Relaxed structures from a DFT study of an O vacancy in a stack of amorphous HfO2 between Ti3AlC(001) electrodes

They can include metastable forms and reference structures, such as a clean host or a free molecule. Learned potentials proposed many of the starting structures, and made any amorphous part.

A periodic cell (Al24C16Hf63O125Ti56, net moment 1.5 μB), relaxed in r2SCAN:
284
Lattice="11.7866 0 0 0 11.7866 0 0.6227 -0.4848 26.7096" pbc="T T T"
Al 10.188 2.446 0.037
Ti 1.814 8.118 0.011
Al 7.384 11.067 0.035
Al 4.406 2.044 0.061
Al 1.66 10.849 0.056
Al 7.407 5.135 0.231
Al 4.541 8.01 0.17
Ti 2.992 3.655 1.843
Ti 0.065 6.656 1.814
Ti 8.938 9.59 1.774
Ti 8.932 0.793 1.94
Ti 0.068 3.702 1.924
Ti 8.974 6.699 1.937
Ti 2.982 0.655 2.046
Ti 5.951 0.711 2.012
C 1.539 2.18 1.972
C 4.484 5.117 2.032
C 10.374 5.18 1.958
Ti 2.975 6.543 2.027
C 7.462 8.102 1.968
Ti 0.105 9.595 1.971
Ti 5.998 9.567 2.037
C 4.488 11.004 1.987
C 10.383 11.053 1.992
C 7.42 2.209 2.072
Ti 5.917 3.622 2.131
Ti 8.885 3.715 2.122
C 1.552 8.081 2.078
Ti 0.068 0.725 2.209
Ti 5.983 6.608 2.198
Ti 3.071 9.494 2.197
Al 10.399 8.116 4.049
Ti 7.41 2.074 4.141
Al 4.471 2.166 4.107
Al 10.361 2.232 4.097
Ti 1.591 2.324 4.059
Ti 4.345 5.032 4.114
Al 1.524 5.12 4.093
Al 7.468 5.126 4.095
Ti 10.524 5.233 4.062
Ti 1.442 7.931 4.124
Al 4.5 8.059 4.103
Ti 7.547 8.243 4.055
Al 1.534 11.016 4.106
Ti 10.247 10.996 4.085
Ti 4.61 11.072 4.108
Al 7.446 11.053 4.101
Ti 5.973 6.599 5.973
Ti 3.05 9.521 6.042
Ti 3.006 0.711 6.128
Ti 11.789 0.79 6.06
C 1.534 2.196 6.1
Ti 8.957 3.632 6.143
C 10.389 5.167 6.132
Ti 8.931 6.649 6.05
C 7.423 8.092 6.121
Ti 11.83 9.56 6.121
C 7.419 2.193 6.216
Ti 5.957 3.644 6.152
C 4.497 5.119 6.208
Ti 2.992 6.55 6.199
C 1.55 8.09 6.197
Ti 5.986 9.589 6.244
C 4.473 11.014 6.209
C 10.371 11.066 6.162
Ti 5.933 0.718 6.32
Ti 3.079 3.587 6.332
Ti 11.887 3.711 6.301
Ti 8.861 9.613 6.296
Ti 8.867 0.715 6.356
Ti 11.879 6.615 6.381
Al 7.454 5.202 7.949
Al 4.569 7.927 7.987
Al 1.488 11.076 7.95
Al 1.69 5.111 8.098
Al 10.309 8.097 8.05
Al 4.428 2.016 8.213
Ti 1.519 2.077 8.156
Al 10.387 2.238 8.213
Ti 10.176 5.216 8.199
Ti 7.434 7.91 8.203
Ti 1.781 8.457 8.216
Al 7.329 11.096 8.238
Ti 7.404 2.421 8.29
Ti 4.844 5.043 8.307
Ti 4.218 10.926 8.326
Ti 10.406 10.936 8.273
O 4.088 1.112 9.92
O 1.636 5.293 9.921
Hf 11.93 6.907 9.944
O 6.71 11.193 9.954
O 1.285 2.26 10.084
O 10.547 2.622 10.059
O 10.662 5.307 10.101
Hf 3.385 6.563 10.222
O 7.412 8.087 10.245
O 4.186 10.073 10.156
O 10.208 10.786 10.242
O 7.321 2.406 10.287
O 4.733 4.957 10.614
O 1.867 8.055 10.604
Hf 6.553 6.145 10.787
Hf 9.336 8.963 10.774
O 1.354 -0.196 10.932
Hf 11.254 0.692 10.862
Hf 0.271 3.949 10.866
Hf 5.947 1.021 11.009
Hf 5.947 9.526 11.055
O 4.993 7.537 11.161
Hf 2.481 9.961 11.194
Hf 2.685 1.584 11.445
O 8.284 5.234 11.417
O 10.926 7.917 11.416
Hf 8.705 3.15 11.656
O 9.538 1.331 11.833
O 0.397 5.859 11.995
O 8.089 10.091 12.016
O 4.537 2.418 12.088
O 2.155 3.591 12.134
O 5.395 11.172 12.17
O 10.576 3.955 12.39
Hf 10.056 6.055 12.441
O 8.732 7.643 12.513
O 0.788 1.612 12.575
O 3.082 6.315 12.585
O 2.968 -0.059 12.739
O 7.138 1.063 12.665
Hf 4.124 4.304 12.679
O 10.987 11.394 12.687
O 3.667 9.197 12.759
O 1.116 9.534 12.842
O 6.182 8.685 12.918
Hf 8.96 -0.15 13.029
O 5.754 5.654 12.982
Hf 1.118 7.505 12.977
O 7.582 3.481 13.271
Hf 4.614 7.517 13.459
Hf 1.015 11.473 13.548
Hf 7.88 8.726 13.936
O 11.185 7.052 13.996
Hf 4.579 10.82 13.982
Hf 1.041 3.092 14.051
O 9.135 5.544 14.344
O 9.541 9.953 14.253
Hf 6.775 1.882 14.49
O 2.967 3.998 14.491
O 8.698 1.027 14.63
Hf 7.043 5.02 14.592
O 6.814 10.598 14.566
O 5.427 3.523 14.685
O 4.839 0.971 14.754
O 11.239 2.3 14.787
O 2.043 7.589 14.772
O 6.894 7.2 14.938
O 2.051 1.562 15.007
O 4.644 8.954 15.155
O 2.722 10.732 15.209
O 0.711 4.933 15.267
O 4.329 6.491 15.318
O 11.987 11.127 15.362
Hf 10.663 5.901 15.661
Hf 3.813 2.532 15.77
O 7.952 3.232 15.757
Hf 2.56 5.682 15.881
Hf 10.582 9.806 15.947
Hf 9.816 1.978 16.034
Hf 2.814 8.895 16.12
O 8.589 8.979 16.338
Hf 7.55 10.837 16.423
O 6.786 0.923 16.47
O 9.556 -0.277 16.552
O 10.247 4.004 16.603
O 6.616 5.252 16.643
O 11.118 7.843 16.63
Hf 5.782 7.515 16.675
Hf 1.661 0.084 16.818
O 3.478 4.319 16.986
O 9.18 6.274 17.036
O 6.155 9.66 17.24
O 2.002 7.092 17.349
O 1.357 9.822 17.289
O 11.511 1.058 17.369
O 2.243 2.066 17.429
Hf 8.405 4.432 17.409
O 4.92 2.379 17.593
O 3.653 -0.182 17.681
O 3.952 8.699 17.846
O 8.956 1.93 18.009
O 4.73 6.377 17.952
Hf 9.1 7.999 18.128
O 10.432 9.763 18.141
O 7.119 7.405 18.277
Hf 6.893 1.499 18.368
Hf 5.026 4.414 18.395
Hf 0.462 8.351 18.405
O 7.86 11.428 18.496
Hf 9.893 0.023 18.602
Hf 0.548 2.439 18.717
O 6.989 3.533 18.7
Hf 4.937 10.335 18.724
Hf 3.51 1.473 19.05
O 1.632 0.308 19.133
O 11.787 4.3 19.105
O 8.935 4.973 19.31
Hf 3.32 7.118 19.266
O 10.713 7.243 19.369
O 5.432 0.505 19.508
O 10.858 1.555 19.827
O 3.521 5.186 19.776
O 1.469 7.446 19.902
O 2.03 2.748 20.003
O 8.502 8.553 20.008
O 4.786 2.988 20.097
O 6.078 5.35 20.12
O 12.252 9.705 20.061
O 6.209 9.599 20.196
Hf 10.657 5.343 20.252
Hf 6.74 7.381 20.297
O 3.565 9.984 20.27
O 9.347 -0.368 20.666
O 7.641 1.921 20.74
Hf 7.642 4.086 20.677
O 4.693 7.618 20.667
Hf 1.851 10.999 20.93
O 3.432 0.884 21.115
Hf 9.612 1.539 21.343
O 9.66 3.686 21.437
O 8.067 6.109 21.435
Hf 8.036 9.993 21.403
Hf 4.512 4.786 21.539
Hf 11.642 8.363 21.506
Hf 5.339 1.535 21.578
O 0.823 0.751 21.812
O 11.307 6.258 21.916
Hf 4.824 9.462 21.915
Hf 1.883 2.462 21.987
O 6.112 11.283 22.141
O 6.26 3.489 22.215
O 6.864 8.371 22.255
O 9.832 8.909 22.269
O 3.716 3.135 22.494
O 0.561 3.869 22.59
O 3.037 5.647 22.611
O 1.38 7.732 22.58
O 0.675 10.117 22.603
O 5.651 6.02 22.835
O 3.231 10.576 22.774
O 10.503 1.668 23.097
Hf 7.499 6.597 23.305
O 4.047 8.241 23.338
O 8.274 10.633 23.346
Hf 1.109 5.85 23.413
O 5.103 1.34 23.649
Hf 10.407 3.811 23.566
O 8.411 4.625 23.665
Hf 12.082 0.215 23.778
O 2.091 1.578 23.916
Hf 2.137 9.055 23.915
Hf 6.787 -0.048 24.178
Hf 6.85 3.511 24.3
Hf 4.141 6.414 24.283
Hf 9.662 9.251 24.295
Hf 3.666 -0.019 24.63
O 7.691 1.735 24.628
O 11.294 5.304 24.593
Hf 3.545 2.976 24.709
O 4.991 4.418 24.656
O 8.422 7.67 24.689
O 10.671 10.923 24.673
O 2.264 4.574 24.848
O 2.208 7.125 24.809
O 11.335 8.22 24.754
O 1.713 10.887 24.919
O 10.334 3.079 25.369
O 11.936 1.001 25.7
Ti 10.93 4.679 26.543
Al 11.211 7.752 26.524
Ti 1.844 1.513 26.625
Ti 7.881 7.49 26.594
Ti 5.185 10.354 26.575
Ti 11.115 10.983 26.644
Ti 7.956 1.787 26.702
Al 2.11 4.613 26.692
Ti 5.39 4.733 26.672

A periodic cell (Al24C16Hf63O125Ti56, net moment 1.4 μB), relaxed in r2SCAN:
284
Lattice="11.7866 0 0 0 11.7866 0 0.6227 -0.4848 26.7096" pbc="T T T"
Ti 7.409 2.292 0.027
Ti 1.82 8.114 0.009
Al 4.417 2.004 0.063
Al 10.26 2.454 0.055
Al 4.559 8.061 0.144
Al 7.389 11.067 0.056
Al 7.429 5.149 0.232
Ti 3.024 3.654 1.812
Ti 0.072 6.677 1.807
Ti 8.973 9.589 1.768
Ti 8.951 0.801 1.943
Ti 0.098 3.715 1.923
Ti 8.984 6.701 1.95
Ti 5.956 0.73 2.017
C 1.561 2.19 1.96
C 4.503 5.128 2.019
C 10.397 5.19 1.953
Ti 2.991 6.554 1.996
C 7.483 8.117 1.968
Ti 0.136 9.62 1.972
Ti 6.019 9.587 2.038
C 4.503 11.009 2.014
C 10.41 11.067 2
Ti 2.994 0.659 2.097
C 7.432 2.217 2.089
Ti 5.953 3.655 2.149
Ti 8.911 3.721 2.131
C 1.57 8.094 2.075
Ti 0.089 0.74 2.213
Ti 5.992 6.636 2.197
Ti 3.083 9.508 2.19
Al 10.417 8.13 4.044
Al 4.488 2.187 4.107
Al 10.38 2.245 4.098
Ti 1.604 2.349 4.053
Al 1.543 5.136 4.085
Ti 4.351 5.059 4.102
Al 7.488 5.145 4.093
Ti 10.549 5.246 4.059
Ti 1.464 7.937 4.121
Al 4.509 8.072 4.1
Ti 7.56 8.262 4.053
Al 1.544 11.022 4.112
Ti 10.258 11.009 4.087
Ti 4.631 11.08 4.123
Al 7.462 11.067 4.105
Ti 7.431 2.079 4.151
Ti 5.984 6.617 5.969
Ti 8.944 6.662 6.044
Ti 3.066 9.533 6.045
Ti 3.018 0.727 6.116
Ti 11.8 0.807 6.06
C 1.547 2.211 6.094
Ti 8.975 3.644 6.143
Ti 5.975 3.664 6.136
C 10.403 5.182 6.129
C 7.436 8.107 6.118
Ti 11.844 9.574 6.116
C 7.432 2.21 6.222
C 4.511 5.134 6.199
Ti 3.004 6.563 6.205
C 1.563 8.105 6.194
Ti 5.999 9.604 6.249
C 4.485 11.03 6.22
C 10.384 11.081 6.164
Ti 5.944 0.737 6.321
Ti 3.092 3.603 6.326
Ti 11.902 3.727 6.3
Ti 8.875 9.627 6.294
Ti 8.88 0.73 6.363
Ti 11.892 6.63 6.378
Al 7.464 5.216 7.942
Al 1.499 11.092 7.941
Al 4.583 7.939 7.988
Al 10.321 8.112 8.044
Al 1.699 5.124 8.094
Al 4.438 2.034 8.209
Ti 1.533 2.091 8.152
Al 10.4 2.255 8.215
Ti 10.187 5.233 8.197
Ti 7.447 7.924 8.198
Ti 1.789 8.475 8.213
Al 7.341 11.11 8.235
Ti 7.408 2.44 8.294
Ti 4.853 5.052 8.302
Ti 4.224 10.954 8.333
Ti 10.417 10.952 8.276
O 4.08 1.1 9.91
O 1.646 5.309 9.915
Hf 11.94 6.925 9.94
O 6.696 11.211 9.94
O 1.289 2.275 10.078
O 10.553 2.647 10.066
O 10.669 5.325 10.104
O 4.17 10.063 10.149
Hf 3.391 6.575 10.219
O 7.414 8.096 10.236
O 10.213 10.801 10.245
O 7.327 2.414 10.29
O 4.731 4.966 10.597
O 1.873 8.071 10.61
Hf 6.551 6.152 10.772
Hf 9.332 8.98 10.765
O 1.349 -0.184 10.916
Hf 11.251 0.71 10.864
Hf 0.291 3.969 10.867
Hf 5.941 1.037 11.009
Hf 5.946 9.54 11.029
O 4.999 7.546 11.16
Hf 2.478 9.977 11.21
Hf 2.68 1.585 11.439
O 8.293 5.261 11.409
O 10.92 7.933 11.4
Hf 8.737 3.186 11.619
O 9.519 1.346 11.821
O 0.412 5.889 11.984
O 8.079 10.109 12
O 4.532 2.42 12.072
O 2.155 3.598 12.128
O 5.36 11.175 12.149
O 10.604 3.975 12.399
Hf 10.068 6.086 12.419
O 8.731 7.666 12.504
O 0.786 1.621 12.57
O 3.092 6.314 12.591
O 2.948 -0.061 12.745
O 7.11 1.032 12.673
Hf 4.122 4.303 12.685
O 10.98 11.421 12.692
O 3.634 9.181 12.781
O 1.095 9.554 12.845
O 5.762 5.652 12.944
O 6.16 8.737 12.905
Hf 8.946 -0.132 13.017
Hf 1.139 7.524 12.979
O 7.591 3.466 13.23
Hf 4.634 7.518 13.453
Hf 0.999 11.488 13.562
Hf 7.863 8.75 13.918
O 11.188 7.07 13.979
Hf 4.583 10.811 13.977
Hf 1.024 3.093 14.05
O 9.527 9.969 14.237
O 9.13 5.56 14.312
Hf 6.762 1.883 14.481
O 2.956 3.983 14.485
Hf 7.055 5.026 14.533
O 8.691 1.037 14.62
O 5.415 3.525 14.649
O 6.79 10.611 14.57
O 4.826 0.968 14.752
O 11.252 2.26 14.804
O 2.029 7.595 14.786
O 6.854 7.218 14.875
O 2.042 1.56 15.021
O 0.702 4.937 15.237
O 4.65 8.943 15.161
O 2.741 10.738 15.243
O 4.318 6.473 15.289
O 11.996 11.101 15.38
Hf 10.658 5.907 15.629
O 7.94 3.241 15.72
Hf 3.795 2.514 15.772
Hf 2.556 5.673 15.855
Hf 10.555 9.81 15.931
Hf 9.794 1.985 16.028
Hf 2.825 8.894 16.13
O 8.559 8.974 16.313
Hf 7.523 10.849 16.43
O 9.537 -0.279 16.543
O 6.78 0.941 16.468
O 10.223 4.019 16.555
O 6.637 5.303 16.563
O 11.107 7.846 16.616
Hf 5.783 7.492 16.656
Hf 1.665 0.065 16.839
O 3.444 4.293 16.971
O 9.169 6.285 16.996
O 1.998 7.081 17.341
O 6.154 9.667 17.276
O 1.38 9.813 17.327
O 11.506 1.019 17.4
Hf 8.376 4.449 17.355
O 2.237 2.021 17.472
O 4.885 2.352 17.615
O 3.662 -0.208 17.749
O 3.974 8.681 17.844
O 4.709 6.34 17.906
O 8.948 1.939 17.989
Hf 9.086 7.979 18.091
O 10.405 9.748 18.129
O 7.093 7.408 18.278
Hf 6.873 1.514 18.39
Hf 4.968 4.388 18.394
Hf 0.443 8.337 18.39
O 7.839 11.438 18.491
Hf 9.866 0.018 18.6
O 6.947 3.57 18.619
Hf 0.531 2.354 18.783
Hf 4.95 10.331 18.773
Hf 3.509 1.439 19.112
O 11.761 4.226 19.102
O 1.616 0.291 19.186
Hf 3.297 7.106 19.212
O 8.913 4.988 19.266
O 10.706 7.211 19.356
O 5.433 0.506 19.578
O 3.495 5.18 19.757
O 10.805 1.497 19.878
O 1.461 7.437 19.883
O 2.032 2.726 20.046
O 8.505 8.476 19.99
O 4.783 2.996 20.104
O 6.055 5.351 20.09
O 12.193 9.669 20.065
Hf 10.633 5.29 20.225
O 3.517 9.949 20.245
Hf 6.74 7.328 20.317
O 6.22 9.735 20.36
O 7.605 1.961 20.562
Hf 7.624 4.083 20.611
O 4.693 7.597 20.613
O 9.324 11.364 20.662
Hf 1.774 10.936 20.943
O 3.443 0.874 21.207
Hf 9.488 1.492 21.37
O 9.62 3.651 21.415
O 8.049 6.059 21.439
Hf 8.133 9.861 21.401
Hf 4.497 4.807 21.527
Hf 11.597 8.294 21.482
Hf 5.38 1.623 21.635
O 0.855 0.723 21.869
O 11.289 6.188 21.892
Hf 4.693 9.347 21.912
Hf 1.927 2.428 22.02
O 6.272 3.542 22.172
O 6.867 8.288 22.246
O 9.791 8.808 22.29
O 3.747 3.156 22.495
O 1.341 7.692 22.549
O 0.559 3.802 22.629
O 3.012 5.642 22.594
O 12.268 10.084 22.623
O 2.98 10.368 22.696
O 5.611 6.03 22.831
O 5.416 11.128 22.773
O 10.467 1.643 23.086
Hf 7.482 6.535 23.322
O 8.19 10.545 23.326
Hf 1.092 5.793 23.395
O 3.998 8.227 23.421
Hf 10.38 3.777 23.563
O 8.38 4.56 23.678
Hf 12.037 0.19 23.792
O 5.185 1.606 23.797
O 2.247 1.524 23.951
Hf 1.889 8.992 23.997
Hf 3.797 -0.094 24.171
Hf 6.864 0.005 24.199
Hf 6.809 3.387 24.259
Hf 4.096 6.396 24.293
Hf 9.651 9.245 24.325
O 11.261 5.307 24.574
O 5.013 4.435 24.668
O 8.456 7.622 24.674
O 11.444 8.318 24.732
O 10.6 10.954 24.699
O 7.798 1.739 24.762
Hf 3.591 2.981 24.766
O 2.269 4.549 24.834
O 2.141 7.066 24.818
O 1.757 10.938 24.883
O 10.368 3.07 25.381
O 11.976 1.009 25.684
Ti 10.928 4.688 26.534
Al 11.262 7.801 26.524
Ti 1.927 1.422 26.614
Ti 7.918 7.515 26.592
Ti 5.161 10.471 26.607
Al 2.105 4.61 26.682
Ti 5.424 4.763 26.664
Al 2.352 10.374 26.683
Ti 11.123 10.995 26.663

A periodic cell (Al24C16Hf63O125Ti56, net moment 1.3 μB), relaxed in r2SCAN:
284
Lattice="11.7866 0 0 0 11.7866 0 0.6227 -0.4848 26.7096" pbc="T T T"
Ti 7.347 2.278 0.006
Ti 4.692 11.135 0.009
Al 4.505 2.174 0.144
Al 10.182 2.425 0.069
Al 4.476 8.166 0.051
Al 7.431 11.122 0.077
Al 7.378 5.147 0.235
Al 1.518 10.966 0.17
Ti 2.934 3.731 1.815
Ti 0.089 6.599 1.816
C 1.517 2.22 1.944
Ti 11.805 3.69 1.897
Ti 2.989 6.633 1.932
Ti 8.858 9.638 1.873
Ti 8.92 0.84 2.008
C 4.448 5.159 2.016
C 10.349 5.191 1.969
Ti 8.947 6.719 1.98
C 1.505 8.109 2.02
C 7.414 8.124 1.996
Ti 11.773 9.539 1.978
C 10.346 11.079 2.034
Ti 5.975 0.718 2.078
Ti 3.012 0.77 2.072
C 7.394 2.256 2.09
Ti 8.85 3.749 2.14
Ti 2.995 9.577 2.123
Ti 5.942 9.587 2.051
C 4.447 11.053 2.087
Ti 0.088 0.71 2.188
Ti 5.893 3.671 2.183
Ti 5.953 6.628 2.199
Ti 1.561 2.357 4.049
Al 4.453 2.21 4.13
Al 10.36 2.257 4.105
Ti 4.31 5.101 4.106
Al 1.509 5.156 4.072
Al 7.445 5.16 4.11
Ti 10.514 5.231 4.07
Ti 1.445 7.963 4.095
Al 4.447 8.096 4.094
Al 10.37 8.124 4.07
Ti 7.488 8.263 4.077
Al 1.512 11.037 4.11
Ti 10.238 11.02 4.114
Al 7.424 11.075 4.139
Ti 7.41 2.101 4.162
Ti 4.58 11.084 4.162
Ti 5.95 6.627 5.983
Ti 2.996 0.747 6.133
Ti 11.782 0.808 6.08
C 1.519 2.223 6.092
Ti 5.938 3.671 6.143
C 10.373 5.188 6.139
Ti 8.916 6.673 6.053
C 7.402 8.115 6.14
Ti 3.021 9.555 6.069
Ti 11.809 9.575 6.123
C 7.405 2.221 6.234
Ti 8.942 3.658 6.158
C 4.478 5.148 6.202
Ti 2.979 6.587 6.21
C 1.529 8.111 6.176
C 4.453 11.04 6.25
C 10.355 11.088 6.185
Ti 5.927 0.738 6.328
Ti 3.053 3.626 6.32
Ti 11.866 3.728 6.306
Ti 5.955 9.604 6.272
Ti 8.837 9.639 6.309
Ti 8.864 0.749 6.377
Ti 11.869 6.63 6.368
Al 7.437 5.225 7.949
Al 4.553 7.95 8.002
Al 10.308 8.113 8.05
Al 1.472 11.098 7.955
Al 1.676 5.134 8.093
Ti 1.517 2.104 8.152
Al 4.423 2.051 8.212
Al 10.38 2.263 8.229
Ti 10.162 5.246 8.206
Ti 7.431 7.93 8.213
Ti 1.754 8.473 8.207
Al 7.326 11.118 8.245
Ti 7.386 2.451 8.303
Ti 4.827 5.052 8.303
Ti 10.399 10.943 8.287
Ti 4.199 10.981 8.355
O 4.087 1.095 9.909
O 1.635 5.307 9.916
Hf 11.931 6.92 9.948
O 6.703 11.208 9.952
O 1.296 2.281 10.078
O 10.554 2.631 10.074
O 10.665 5.317 10.106
Hf 3.383 6.569 10.231
O 7.413 8.091 10.245
O 4.174 10.072 10.155
O 7.326 2.419 10.296
O 10.218 10.796 10.255
O 4.733 4.966 10.607
O 1.868 8.064 10.607
Hf 6.555 6.145 10.791
Hf 9.337 8.97 10.775
O 1.36 -0.184 10.907
Hf 11.26 0.7 10.881
Hf 0.283 3.962 10.873
Hf 5.95 1.034 11.018
Hf 5.944 9.535 11.042
O 4.997 7.541 11.152
Hf 2.478 9.971 11.206
Hf 2.687 1.587 11.437
O 8.291 5.243 11.418
O 10.934 7.932 11.415
Hf 8.728 3.162 11.648
O 9.537 1.335 11.841
O 0.407 5.874 11.994
O 8.097 10.1 12.005
O 4.54 2.421 12.072
O 2.161 3.597 12.136
O 5.391 11.174 12.16
O 10.594 3.964 12.398
Hf 10.067 6.066 12.44
O 8.741 7.65 12.5
O 0.797 1.617 12.567
O 3.096 6.313 12.587
O 2.966 -0.059 12.73
O 7.137 1.056 12.671
Hf 4.131 4.304 12.69
O 10.998 11.41 12.704
O 3.668 9.191 12.751
O 1.118 9.547 12.848
O 6.194 8.688 12.894
Hf 8.961 -0.15 13.034
O 5.768 5.652 12.964
Hf 1.128 7.516 12.98
O 7.609 3.474 13.267
Hf 4.635 7.521 13.452
Hf 1.026 11.486 13.572
Hf 7.886 8.73 13.924
O 11.191 7.068 13.994
Hf 4.588 10.822 13.978
Hf 1.049 3.089 14.054
O 9.549 9.956 14.249
O 9.148 5.551 14.336
Hf 6.781 1.885 14.491
O 2.979 3.987 14.492
O 6.836 10.599 14.537
O 8.7 1.011 14.645
Hf 7.065 5.022 14.575
O 4.847 0.973 14.745
O 5.437 3.528 14.667
O 11.255 2.269 14.784
O 2.04 7.583 14.775
O 6.895 7.205 14.908
O 2.059 1.555 15.005
O 4.664 8.96 15.12
O 2.74 10.724 15.199
O 0.723 4.928 15.254
O 4.334 6.499 15.312
O 12.02 11.098 15.382
Hf 10.682 5.899 15.654
Hf 3.817 2.519 15.781
O 7.962 3.219 15.758
Hf 2.578 5.671 15.876
Hf 10.607 9.78 15.937
Hf 9.831 1.974 16.037
Hf 2.846 8.881 16.104
O 8.627 8.966 16.33
Hf 7.602 10.846 16.384
O 9.601 -0.287 16.542
O 6.791 0.911 16.458
O 10.251 4.002 16.576
O 6.664 5.268 16.612
O 11.157 7.83 16.638
Hf 5.81 7.506 16.672
Hf 1.691 0.058 16.841
O 3.489 4.309 16.983
O 9.214 6.272 17.033
O 6.208 9.651 17.179
O 1.424 9.799 17.314
O 11.54 1.035 17.386
O 2.267 2.048 17.44
Hf 8.418 4.437 17.399
O 2.042 7.08 17.353
O 3.695 -0.185 17.636
O 4.939 2.371 17.588
O 4.04 8.659 17.78
O 4.775 6.345 17.941
O 8.986 1.918 18.015
Hf 9.145 7.992 18.119
O 10.472 9.752 18.134
O 7.161 7.414 18.27
Hf 6.911 1.488 18.351
Hf 5.028 4.388 18.41
Hf 0.51 8.337 18.424
O 7.884 11.417 18.46
Hf 9.92 0.004 18.595
Hf 4.994 10.343 18.647
O 7.011 3.522 18.691
Hf 0.583 2.387 18.75
O 1.687 0.28 19.146
Hf 3.533 1.436 19.069
O 11.804 4.252 19.076
Hf 3.358 7.115 19.234
O 8.944 4.994 19.304
O 10.759 7.226 19.379
O 5.462 0.489 19.477
O 3.539 5.185 19.767
O 10.883 1.506 19.86
O 1.532 7.44 19.915
O 2.063 2.731 20.03
O 8.576 8.535 20.017
O 4.8 2.978 20.092
O 6.095 5.345 20.109
O 6.268 9.609 20.146
O 0.478 9.677 20.084
O 3.593 9.937 20.122
Hf 10.676 5.283 20.236
Hf 6.803 7.346 20.289
O 4.744 7.583 20.647
O 9.348 11.387 20.643
Hf 7.653 4.065 20.674
O 7.627 1.891 20.769
Hf 1.918 10.914 20.994
O 3.489 0.861 21.13
Hf 9.613 1.489 21.356
O 9.657 3.635 21.422
Hf 8.062 9.963 21.405
Hf 4.518 4.815 21.548
O 8.071 6.076 21.457
Hf 11.509 8.356 21.474
Hf 5.359 1.558 21.583
O 0.936 0.727 21.834
Hf 4.849 9.421 21.759
O 11.266 6.244 21.88
Hf 1.892 2.466 22.015
O 6.267 3.574 22.162
O 6.917 8.349 22.211
O 6.03 11.286 22.181
O 9.769 8.954 22.362
O 3.726 3.139 22.496
O 12.29 3.838 22.507
O 2.997 5.719 22.552
O 0.578 10.177 22.61
O 3.268 10.405 22.615
O 1.129 7.803 22.735
O 5.62 6.021 22.877
O 10.535 1.583 23.099
Hf 1.075 5.79 23.349
Hf 7.466 6.527 23.327
O 8.252 10.772 23.342
O 4.379 8.28 23.43
Hf 10.366 3.737 23.582
O 5.409 1.659 23.663
O 8.382 4.556 23.67
Hf 12.221 0.215 23.79
O 1.973 1.701 24.04
Hf 6.671 0.023 24.19
Hf 6.775 3.392 24.261
Hf 4.035 6.434 24.317
Hf 0.86 8.944 24.413
Hf 9.366 9.384 24.414
O 11.297 5.197 24.581
Hf 3.696 9.804 24.584
O 7.781 1.708 24.673
Hf 3.602 2.849 24.69
O 4.945 4.407 24.661
O 8.256 7.72 24.706
O 11.03 10.511 24.713
O 2.32 4.488 24.78
O 1.937 6.988 24.833
O 10.954 7.968 24.888
O 1.874 10.861 24.904
O 10.276 3.021 25.397
O 11.819 0.892 25.702
Ti 10.883 4.644 26.55
Ti 1.796 1.462 26.601
Al 2.084 4.619 26.602
Ti 5.382 4.767 26.646
Ti 7.814 7.487 26.635
Ti 2.404 7.705 26.619
Al 10.953 7.632 26.682
Ti 11.023 10.976 26.699
